Relaxed structures from a DFT study of Nb on Mo's site at the 1/2⟨111⟩ screw dislocation in Mo (Im-3m)

They can include metastable forms and reference structures, such as a clean host or a free molecule. Learned potentials proposed many of the starting structures, and made any amorphous part.

The defect in the dipole's cell (Mo692Nb), relaxed in PBEsol with the first 510 atoms held:
693
Lattice="26.8772 -24.396 1.3538 26.8772 24.396 -1.3538 0 0 8.1315" pbc="T T T"
Mo 27.551 21.079 -1.038
Mo 37.763 12.198 -0.619
Mo 14.741 12.197 -0.55
Mo 18.612 9.994 -0.378
Mo 33.944 9.976 -0.445
Mo 18.611 14.401 -0.379
Mo 33.944 14.419 -0.445
Mo 18.619 5.584 -0.28
Mo 22.465 7.778 -0.258
Mo 30.125 7.75 -0.296
Mo 26.304 9.98 -0.275
Mo 22.466 12.197 -0.3
Mo 30.128 12.197 -0.337
Mo 26.304 14.414 -0.275
Mo 22.464 16.616 -0.258
Mo 30.125 16.645 -0.294
Mo 30.104 3.303 -0.164
Mo 26.291 5.543 -0.197
Mo 26.291 18.851 -0.195
Mo 30.104 21.093 -0.162
Mo 18.591 1.157 -0.052
Mo 9.552 3.385 -0.087
Mo 22.445 3.35 -0.132
Mo 44.13 5.527 -0.096
Mo 26.25 1.105 -0.048
Mo 26.25 23.29 -0.046
Mo 40.315 3.336 0.076
Mo 9.573 7.785 0.066
Mo 33.864 -3.379 0.217
Mo 18.54 -3.298 0.217
Mo 37.721 -1.165 0.218
Mo 14.756 -1.093 0.219
Mo 40.31 7.77 0.152
Mo 46.767 -3.369 0.291
Mo 13.46 5.582 0.335
Mo 13.452 9.99 0.295
Mo 36.489 9.981 0.348
Mo 36.489 14.414 0.348
Mo 42.921 -1.168 0.367
Mo 4.481 -1.073 0.375
Mo 50.574 -1.123 0.409
Mo 36.49 5.544 0.408
Mo 14.707 -5.544 0.492
Mo 46.715 1.072 0.525
Mo 8.275 1.167 0.533
Mo 17.328 7.789 0.514
Mo 32.672 7.75 0.537
Mo 17.321 12.197 0.467
Mo 32.672 12.197 0.495
Mo 32.671 16.646 0.538
Mo 37.745 -9.991 0.606
Mo 37.737 -5.582 0.565
Mo 21.183 9.991 0.593
Mo 28.854 9.975 0.601
Mo 25.027 12.197 0.622
Mo 21.183 14.403 0.593
Mo 28.854 14.42 0.602
Mo 10.887 -7.77 0.749
Mo 36.44 1.092 0.681
Mo 13.476 1.164 0.683
Mo 32.656 3.297 0.683
Mo 17.332 3.379 0.684
Mo 28.844 5.531 0.683
Mo 21.181 5.573 0.682
Mo 25.023 7.767 0.661
Mo 25.022 16.627 0.661
Mo 21.18 18.821 0.681
Mo 28.843 18.864 0.685
Mo 41.624 -7.786 0.834
Mo 10.882 -3.336 0.824
Mo 28.804 1.088 0.845
Mo 24.998 3.333 0.777
Mo 42.866 3.307 0.773
Mo 8.274 5.585 0.841
Mo 24.997 21.062 0.779
Mo 24.946 -1.106 0.948
Mo 21.143 1.14 0.86
Mo 42.856 7.758 0.922
Mo 7.066 -5.528 0.996
Mo 41.644 -3.385 0.987
Mo 32.605 -1.158 0.952
Mo 17.288 -1.068 1.019
Mo 45.495 -5.585 1.072
Mo 39.037 1.108 1.125
Mo 12.16 3.405 1.129
Mo 39.036 5.555 1.128
Mo 12.16 7.783 1.13
Mo 39.037 9.986 1.128
Mo 49.321 -3.351 1.222
Mo 7.031 -1.067 1.238
Mo 17.254 -5.528 1.26
Mo 36.428 -3.385 1.264
Mo 45.468 -1.158 1.301
Mo 35.217 7.758 1.334
Mo 16.033 9.992 1.327
Mo 35.216 12.198 1.302
Mo 16.033 14.403 1.326
Mo 35.217 16.638 1.335
Mo 36.449 -7.785 1.418
Mo 13.438 -3.337 1.432
Mo 3.176 1.141 1.397
Mo 49.269 1.088 1.41
Mo 16.046 5.584 1.418
Mo 31.4 9.973 1.448
Mo 31.4 14.422 1.449
Mo 13.434 -12.198 1.52
Mo 13.433 -7.771 1.506
Mo 35.207 3.307 1.482
Mo 31.394 5.524 1.536
Mo 19.9 7.787 1.502
Mo 23.747 9.985 1.53
Mo 19.897 12.197 1.456
Mo 27.58 12.197 1.513
Mo 23.747 14.409 1.53
Mo 19.899 16.607 1.502
Mo 31.394 18.871 1.538
Mo 40.328 -9.991 1.648
Mo 41.633 1.091 1.572
Mo 10.846 1.166 1.581
Mo 45.417 3.297 1.571
Mo 6.988 3.379 1.576
Mo 19.891 3.368 1.649
Mo 23.737 5.558 1.61
Mo 27.576 7.757 1.552
Mo 27.576 16.637 1.553
Mo 23.736 18.836 1.611
Mo 40.336 -5.583 1.687
Mo 31.358 1.073 1.729
Mo 16.045 1.166 1.726
Mo 27.551 3.316 1.671
Mo 27.551 21.079 1.672
Mo 27.5 -23.273 1.845
Mo 9.613 -5.544 1.763
Mo 27.5 -1.123 1.845
Mo 23.697 1.122 1.766
Mo 41.583 5.543 1.848
Mo 44.204 -7.79 1.866
Mo 35.151 -1.167 1.885
Mo 19.838 -1.074 1.882
Mo 10.861 5.582 1.923
Mo 41.585 9.981 1.909
Mo 44.208 -3.379 2.035
Mo 5.78 -3.297 2.04
Mo 40.35 -1.167 2.029
Mo 9.564 -1.092 2.039
Mo 15.989 -3.308 2.129
Mo 37.763 7.77 2.105
Mo 37.763 12.198 2.091
Mo 35.15 -5.585 2.193
Mo 1.927 -1.089 2.201
Mo 48.02 -1.142 2.214
Mo 37.759 3.336 2.178
Mo 14.747 7.785 2.193
Mo 14.741 12.197 2.161
Mo 15.98 -7.759 2.277
Mo 51.823 1.105 2.303
Mo 5.729 1.157 2.31
Mo 14.768 3.384 2.347
Mo 18.612 9.994 2.332
Mo 33.944 9.976 2.265
Mo 18.611 14.401 2.332
Mo 33.944 14.419 2.266
Mo 44.165 1.067 2.373
Mo 33.943 5.527 2.351
Mo 18.619 5.584 2.431
Mo 30.125 7.75 2.415
Mo 26.304 9.98 2.436
Mo 22.466 12.197 2.411
Mo 30.128 12.197 2.373
Mo 26.304 14.414 2.436
Mo 30.125 16.645 2.417
Mo 39.037 -12.198 2.483
Mo 12.16 -9.986 2.483
Mo 39.036 -7.784 2.481
Mo 12.16 -5.555 2.483
Mo 39.037 -3.406 2.482
Mo 12.159 -1.109 2.486
Mo 30.104 3.303 2.546
Mo 26.291 5.543 2.514
Mo 22.465 7.778 2.452
Mo 22.464 16.616 2.452
Mo 26.291 18.851 2.515
Mo 30.104 21.093 2.549
Mo 33.908 1.067 2.592
Mo 9.552 3.385 2.624
Mo 22.445 3.35 2.579
Mo 44.13 5.527 2.615
Mo 26.25 1.105 2.663
Mo 18.591 1.157 2.659
Mo 26.25 23.29 2.665
Mo 42.922 -5.586 2.769
Mo 8.331 -3.307 2.838
Mo 22.392 -1.089 2.766
Mo 30.053 -1.141 2.751
Mo 40.315 3.336 2.786
Mo 9.573 7.785 2.777
Mo 33.864 -3.379 2.928
Mo 18.54 -3.298 2.928
Mo 37.721 -1.165 2.929
Mo 14.756 -1.093 2.93
Mo 40.31 7.77 2.862
Mo 46.767 -3.369 3.001
Mo 13.46 5.582 3.046
Mo 13.452 9.99 3.005
Mo 42.921 -1.168 3.078
Mo 4.481 -1.073 3.086
Mo 50.574 -1.123 3.12
Mo 36.49 5.544 3.118
Mo 36.489 9.981 3.058
Mo 36.489 14.414 3.059
Mo 14.707 -5.544 3.203
Mo 46.715 1.072 3.236
Mo 8.275 1.167 3.243
Mo 17.328 7.789 3.224
Mo 32.672 7.75 3.247
Mo 17.321 12.197 3.178
Mo 32.672 12.197 3.205
Mo 32.671 16.646 3.249
Mo 37.745 -14.406 3.317
Mo 14.708 -9.982 3.263
Mo 37.745 -9.991 3.316
Mo 37.737 -5.582 3.276
Mo 21.183 9.991 3.303
Mo 28.854 9.975 3.312
Mo 25.027 12.197 3.332
Mo 21.183 14.403 3.303
Mo 28.854 14.42 3.313
Mo 36.441 1.092 3.392
Mo 13.476 1.164 3.394
Mo 32.656 3.297 3.394
Mo 17.332 3.379 3.394
Mo 28.844 5.531 3.393
Mo 21.181 5.573 3.393
Mo 25.023 7.767 3.371
Mo 25.022 16.627 3.372
Mo 21.18 18.821 3.392
Mo 28.844 18.864 3.396
Mo 10.887 -7.77 3.459
Mo 41.624 -7.786 3.545
Mo 10.882 -3.336 3.535
Mo 24.998 3.333 3.488
Mo 42.866 3.307 3.483
Mo 24.997 21.062 3.489
Mo 21.143 1.14 3.571
Mo 28.804 1.088 3.556
Mo 8.274 5.585 3.552
Mo 42.856 7.758 3.633
Mo 7.066 -5.528 3.707
Mo 41.644 -3.385 3.697
Mo 32.605 -1.158 3.663
Mo 17.288 -1.068 3.73
Mo 24.946 -1.106 3.658
Mo 45.495 -5.585 3.782
Mo 39.037 1.108 3.835
Mo 12.16 3.405 3.839
Mo 39.036 5.555 3.839
Mo 12.16 7.783 3.84
Mo 39.037 9.986 3.839
Mo 49.321 -3.351 3.932
Mo 7.031 -1.067 3.949
Mo 17.254 -5.528 3.97
Mo 36.429 -3.385 3.975
Mo 45.468 -1.158 4.011
Mo 35.217 7.758 4.045
Mo 16.033 9.992 4.037
Mo 35.216 12.198 4.013
Mo 16.033 14.403 4.036
Mo 35.217 16.638 4.045
Mo 36.449 -7.785 4.129
Mo 13.438 -3.337 4.143
Mo 3.176 1.141 4.108
Mo 49.269 1.088 4.12
Mo 16.046 5.584 4.129
Mo 13.434 -12.198 4.23
Mo 13.433 -7.771 4.217
Mo 35.207 3.307 4.193
Mo 31.394 5.524 4.246
Mo 19.9 7.787 4.213
Mo 23.747 9.985 4.24
Mo 31.4 9.973 4.158
Mo 19.897 12.197 4.166
Mo 27.58 12.197 4.223
Mo 23.747 14.409 4.24
Mo 31.4 14.422 4.159
Mo 19.899 16.607 4.212
Mo 31.394 18.871 4.248
Mo 41.633 1.091 4.283
Mo 10.846 1.166 4.292
Mo 45.417 3.297 4.281
Mo 6.988 3.379 4.286
Mo 23.737 5.558 4.321
Mo 27.576 7.757 4.262
Mo 27.576 16.637 4.264
Mo 23.736 18.836 4.321
Mo 40.328 -9.991 4.359
Mo 40.336 -5.583 4.398
Mo 31.358 1.073 4.439
Mo 16.045 1.166 4.437
Mo 27.551 3.316 4.381
Mo 19.891 3.368 4.359
Mo 27.551 21.079 4.383
Mo 9.613 -5.544 4.473
Mo 23.697 1.122 4.476
Mo 27.5 -23.273 4.556
Mo 44.204 -7.79 4.576
Mo 35.151 -1.167 4.596
Mo 19.838 -1.074 4.593
Mo 27.5 -1.123 4.556
Mo 41.583 5.543 4.558
Mo 10.861 5.582 4.634
Mo 41.585 9.981 4.619
Mo 44.209 -3.379 4.746
Mo 40.351 -1.167 4.739
Mo 9.564 -1.092 4.749
Mo 5.78 -3.298 4.751
Mo 15.989 -3.308 4.839
Mo 37.763 7.77 4.815
Mo 37.763 12.198 4.802
Mo 35.15 -5.585 4.903
Mo 1.927 -1.089 4.911
Mo 48.02 -1.142 4.924
Mo 37.759 3.336 4.889
Mo 14.747 7.785 4.903
Mo 14.741 12.197 4.871
Mo 15.98 -7.759 4.987
Mo 51.823 1.105 5.013
Mo 5.729 1.157 5.021
Mo 18.612 9.994 5.043
Mo 33.944 9.976 4.976
Mo 18.611 14.401 5.042
Mo 33.944 14.419 4.976
Mo 44.165 1.067 5.083
Mo 14.768 3.384 5.058
Mo 33.943 5.527 5.062
Mo 18.619 5.584 5.141
Mo 30.125 7.75 5.125
Mo 26.304 9.98 5.146
Mo 22.466 12.197 5.121
Mo 30.128 12.197 5.084
Mo 26.304 14.414 5.146
Mo 30.125 16.645 5.127
Mo 39.037 -12.198 5.193
Mo 12.16 -9.986 5.193
Mo 39.036 -7.784 5.192
Mo 12.16 -5.555 5.193
Mo 39.037 -3.406 5.193
Mo 12.159 -1.109 5.196
Mo 26.291 5.543 5.224
Mo 22.465 7.778 5.163
Mo 22.464 16.616 5.163
Mo 26.291 18.851 5.226
Mo 33.908 1.067 5.302
Mo 30.104 3.303 5.257
Mo 9.552 3.385 5.334
Mo 22.445 3.35 5.289
Mo 44.13 5.527 5.325
Mo 30.104 21.093 5.259
Mo 26.25 1.105 5.373
Mo 18.591 1.157 5.369
Mo 26.25 23.29 5.375
Mo 42.922 -5.586 5.48
Mo 8.331 -3.307 5.549
Mo 22.392 -1.089 5.476
Mo 30.053 -1.141 5.462
Mo 40.315 3.336 5.497
Mo 9.573 7.785 5.487
Mo 33.864 -3.379 5.638
Mo 18.54 -3.298 5.638
Mo 37.721 -1.164 5.639
Mo 14.756 -1.093 5.64
Mo 40.31 7.77 5.573
Mo 46.767 -3.369 5.712
Mo 13.452 9.99 5.716
Mo 42.921 -1.168 5.788
Mo 4.481 -1.073 5.796
Mo 50.574 -1.123 5.83
Mo 36.49 5.544 5.829
Mo 13.46 5.582 5.756
Mo 36.489 9.981 5.769
Mo 36.489 14.414 5.769
Mo 14.707 -5.544 5.913
Mo 46.715 1.072 5.946
Mo 17.328 7.789 5.935
Mo 17.321 12.197 5.888
Mo 32.672 12.197 5.916
Mo 37.745 -14.406 6.027
Mo 14.708 -9.982 5.973
Mo 37.745 -9.991 6.027
Mo 37.737 -5.582 5.986
Mo 8.275 1.167 5.954
Mo 32.672 7.75 5.958
Mo 21.183 9.991 6.014
Mo 28.854 9.975 6.022
Mo 25.027 12.197 6.043
Mo 21.183 14.403 6.014
Mo 28.854 14.42 6.024
Mo 32.671 16.646 5.96
Mo 36.44 1.092 6.102
Mo 13.476 1.164 6.105
Mo 32.656 3.297 6.104
Mo 17.332 3.379 6.105
Mo 28.844 5.531 6.104
Mo 21.181 5.573 6.103
Mo 25.023 7.767 6.082
Mo 25.022 16.627 6.083
Mo 21.18 18.821 6.103
Mo 28.844 18.864 6.107
Mo 10.887 -7.77 6.17
Mo 10.882 -3.336 6.245
Mo 24.998 3.333 6.198
Mo 42.866 3.307 6.194
Mo 24.997 21.062 6.2
Mo 41.624 -7.786 6.255
Mo 21.143 1.14 6.281
Mo 28.804 1.088 6.266
Mo 8.274 5.585 6.262
Mo 42.856 7.758 6.343
Mo 7.066 -5.528 6.417
Mo 41.644 -3.385 6.408
Mo 32.605 -1.158 6.374
Mo 17.288 -1.068 6.44
Mo 24.946 -1.106 6.369
Mo 45.495 -5.585 6.493
Mo 39.037 1.108 6.546
Mo 39.036 5.555 6.55
Mo 39.037 9.986 6.549
Mo 49.321 -3.351 6.643
Mo 12.16 3.405 6.55
Mo 12.16 7.783 6.551
Mo 17.254 -5.528 6.681
Mo 36.428 -3.385 6.685
Mo 45.468 -1.158 6.722
Mo 7.031 -1.067 6.659
Mo 16.033 9.992 6.748
Mo 35.216 12.198 6.724
Mo 16.033 14.403 6.747
Mo 36.449 -7.785 6.839
Mo 3.176 1.141 6.819
Mo 49.269 1.088 6.83
Mo 16.046 5.584 6.839
Mo 35.217 7.758 6.756
Mo 35.217 16.638 6.756
Mo 13.434 -12.198 6.941
Mo 13.433 -7.771 6.927
Mo 13.438 -3.337 6.854
Mo 35.207 3.307 6.903
Mo 19.9 7.787 6.924
Mo 31.4 9.973 6.869
Mo 19.897 12.197 6.877
Mo 27.58 12.197 6.934
Mo 31.4 14.422 6.87
Mo 19.899 16.607 6.923
Mo 41.633 1.091 6.994
Mo 10.846 1.166 7.003
Mo 45.417 3.297 6.992
Mo 6.988 3.379 6.997
Mo 31.394 5.524 6.957
Mo 23.737 5.558 7.032
Mo 27.576 7.757 6.973
Mo 23.747 9.985 6.951
Mo 23.747 14.409 6.951
Mo 27.576 16.637 6.974
Mo 23.736 18.836 7.032
Mo 31.394 18.871 6.959
Mo 40.328 -9.991 7.069
Mo 40.336 -5.583 7.108
Mo 31.358 1.073 7.149
Mo 16.045 1.166 7.148
Mo 27.551 3.316 7.092
Mo 19.891 3.368 7.07
Mo 9.613 -5.544 7.184
Mo 23.697 1.122 7.187
Mo 27.5 -23.273 7.266
Mo 44.204 -7.79 7.287
Mo 35.152 -1.167 7.306
Mo 19.838 -1.074 7.304
Mo 27.5 -1.123 7.266
Mo 41.583 5.543 7.269
Mo 10.861 5.582 7.345
Mo 41.585 9.981 7.329
Mo 40.351 -1.167 7.449
Mo 44.209 -3.379 7.457
Mo 5.78 -3.297 7.462
Mo 15.989 -3.308 7.55
Mo 9.564 -1.092 7.46
Mo 37.763 7.77 7.526
Mo 35.15 -5.585 7.614
Mo 1.927 -1.089 7.622
Mo 48.02 -1.142 7.634
Mo 37.759 3.336 7.599
Mo 14.747 7.785 7.614
Mo 15.98 -7.759 7.698
Mo 51.823 1.105 7.724
Mo 5.729 1.157 7.732
Mo 44.165 1.067 7.793
Mo 14.768 3.384 7.769
Mo 33.943 5.527 7.772
Mo 39.037 -12.198 7.903
Mo 12.16 -9.986 7.904
Mo 39.036 -7.784 7.902
Mo 12.16 -5.555 7.904
Mo 39.037 -3.406 7.904
Mo 12.159 -1.109 7.907
Mo 33.908 1.067 8.012
Mo 42.922 -5.586 8.191
Mo 22.392 -1.089 8.187
Mo 30.053 -1.141 8.172
Mo 8.33 -3.307 8.26
Mo 37.745 -14.406 8.737
Mo 14.708 -9.982 8.684
Mo 4.43 3.367 0.61
Mo 46.679 5.524 0.719
Mo 28.752 -3.35 1.033
Mo 24.905 -18.854 1.095
Mo 24.905 -5.542 1.097
Mo 21.092 -3.304 1.065
Mo 32.579 -18.812 1.182
Mo 21.07 -16.648 1.194
Mo 28.732 -16.616 1.161
Mo 24.889 -14.423 1.17
Mo 21.069 -12.198 1.239
Mo 28.74 -12.198 1.195
Mo 24.889 -9.973 1.17
Mo 28.732 -7.78 1.161
Mo 21.07 -7.749 1.196
Mo 32.579 -5.584 1.18
Mo 17.252 -14.42 1.345
Mo 32.588 -14.403 1.279
Mo 17.252 -9.977 1.346
Mo 32.587 -9.994 1.278
Mo 36.456 -12.198 1.45
Mo 23.645 -21.081 1.938
Mo 23.645 -3.316 1.94
Mo 27.461 -18.838 2
Mo 27.46 -5.558 2.001
Mo 31.306 -3.368 1.962
Mo 23.619 -16.642 2.056
Mo 31.298 -16.609 2.11
Mo 27.458 -14.424 2.075
Mo 23.599 -12.198 2.093
Mo 27.458 -9.971 2.075
Mo 23.618 -7.754 2.057
Mo 31.298 -7.787 2.109
Mo 19.802 -5.524 2.075
Mo 19.795 -14.423 2.163
Mo 31.305 -12.198 2.153
Mo 19.795 -9.973 2.164
Mo 35.165 -14.404 2.285
Mo 15.98 -12.198 2.309
Mo 35.164 -9.993 2.284
Mo 47.969 3.302 2.418
Mo 26.199 -21.064 2.832
Mo 26.198 -3.332 2.833
Mo 22.353 -18.866 2.926
Mo 30.017 -18.822 2.929
Mo 26.174 -16.633 2.95
Mo 30.016 -5.574 2.929
Mo 22.352 -5.531 2.928
Mo 22.338 -14.423 3.009
Mo 30.018 -14.407 3.018
Nb 26.17 -12.198 2.99
Mo 22.338 -9.973 3.01
Mo 30.018 -9.989 3.018
Mo 26.174 -7.762 2.95
Mo 18.524 -16.647 3.073
Mo 33.871 -16.607 3.099
Mo 18.524 -12.198 3.116
Mo 33.876 -12.198 3.143
Mo 18.524 -7.75 3.074
Mo 33.87 -7.789 3.097
Mo 4.43 3.368 3.32
Mo 46.679 5.524 3.429
Mo 28.753 -21.046 3.743
Mo 28.752 -3.349 3.743
Mo 24.905 -18.853 3.806
Mo 24.905 -5.543 3.808
Mo 21.092 -3.303 3.775
Mo 32.579 -18.812 3.893
Mo 21.07 -16.647 3.904
Mo 28.735 -16.621 3.872
Mo 24.884 -14.43 3.891
Mo 28.748 -12.198 3.918
Mo 24.884 -9.966 3.892
Mo 28.734 -7.775 3.872
Mo 21.07 -7.75 3.906
Mo 32.578 -5.584 3.891
Mo 32.587 -14.402 3.989
Mo 21.064 -12.198 3.951
Mo 32.586 -9.994 3.989
Mo 17.252 -14.42 4.055
Mo 17.252 -9.977 4.056
Mo 36.457 -12.198 4.16
Mo 23.645 -21.081 4.648
Mo 27.461 -18.839 4.711
Mo 27.461 -5.557 4.712
Mo 31.306 -3.368 4.673
Mo 23.645 -3.316 4.65
Mo 23.621 -16.638 4.767
Mo 31.299 -16.61 4.82
Mo 27.454 -14.417 4.798
Mo 23.607 -12.198 4.815
Mo 27.454 -9.979 4.798
Mo 23.621 -7.758 4.769
Mo 31.298 -7.786 4.82
Mo 19.802 -5.524 4.785
Mo 19.794 -14.423 4.873
Mo 31.299 -12.198 4.863
Mo 19.795 -9.973 4.874
Mo 35.165 -14.404 4.995
Mo 15.981 -12.198 5.019
Mo 35.164 -9.993 4.994
Mo 47.969 3.302 5.129
Mo 26.199 -21.064 5.543
Mo 26.198 -3.332 5.544
Mo 22.351 -18.868 5.636
Mo 30.018 -18.824 5.64
Mo 30.017 -5.572 5.639
Mo 22.351 -5.529 5.638
Mo 26.176 -16.633 5.662
Mo 22.338 -14.422 5.722
Mo 30.017 -14.408 5.731
Mo 26.169 -12.198 5.72
Mo 22.338 -9.975 5.723
Mo 30.017 -9.988 5.731
Mo 26.176 -7.763 5.663
Mo 18.524 -16.647 5.783
Mo 33.87 -16.607 5.809
Mo 18.523 -12.198 5.827
Mo 18.524 -7.75 5.785
Mo 33.869 -7.79 5.808
Mo 33.879 -12.198 5.854
Mo 4.43 3.368 6.031
Mo 46.679 5.523 6.14
Mo 28.753 -21.047 6.453
Mo 24.905 -18.854 6.516
Mo 24.905 -5.542 6.517
Mo 21.092 -3.304 6.486
Mo 28.752 -3.349 6.453
Mo 32.58 -18.812 6.603
Mo 21.07 -16.647 6.614
Mo 28.735 -16.621 6.582
Mo 24.89 -14.421 6.597
Mo 28.737 -12.198 6.623
Mo 24.89 -9.975 6.597
Mo 28.734 -7.775 6.582
Mo 21.07 -7.749 6.616
Mo 32.579 -5.583 6.601
Mo 32.587 -14.402 6.699
Mo 21.064 -12.198 6.661
Mo 32.587 -9.994 6.698
Mo 17.252 -14.42 6.766
Mo 17.251 -9.977 6.767
Mo 36.457 -12.198 6.871
Mo 23.645 -21.081 7.359
Mo 27.461 -18.838 7.422
Mo 27.461 -5.558 7.423
Mo 31.306 -3.368 7.384
Mo 23.645 -3.316 7.361
Mo 23.618 -16.643 7.477
Mo 31.298 -16.61 7.531
Mo 27.453 -14.415 7.502
Mo 23.61 -12.198 7.519
Mo 27.452 -9.98 7.502
Mo 23.618 -7.754 7.478
Mo 31.298 -7.786 7.531
Mo 19.802 -5.524 7.496
Mo 19.795 -14.423 7.584
Mo 31.305 -12.198 7.574
Mo 19.795 -9.974 7.585
Mo 35.165 -14.404 7.706
Mo 15.98 -12.198 7.73
Mo 35.165 -9.993 7.705
Mo 47.969 3.302 7.84
Mo 26.199 -21.064 8.253
Mo 22.352 -18.867 8.346
Mo 30.018 -5.571 8.35
Mo 22.352 -5.53 8.349
Mo 26.198 -3.333 8.254
Mo 30.018 -18.825 8.351
Mo 26.173 -16.633 8.369
Mo 22.339 -14.424 8.428
Mo 30.019 -14.405 8.438
Mo 26.169 -12.198 8.391
Mo 22.339 -9.972 8.429
Mo 30.018 -9.991 8.438
Mo 26.172 -7.763 8.369
Mo 18.524 -16.647 8.493
Mo 33.87 -16.607 8.519
Mo 18.522 -12.198 8.537
Mo 18.524 -7.75 8.495
Mo 33.87 -7.79 8.518
Mo 33.878 -12.198 8.564
Mo 28.753 -21.046 9.164
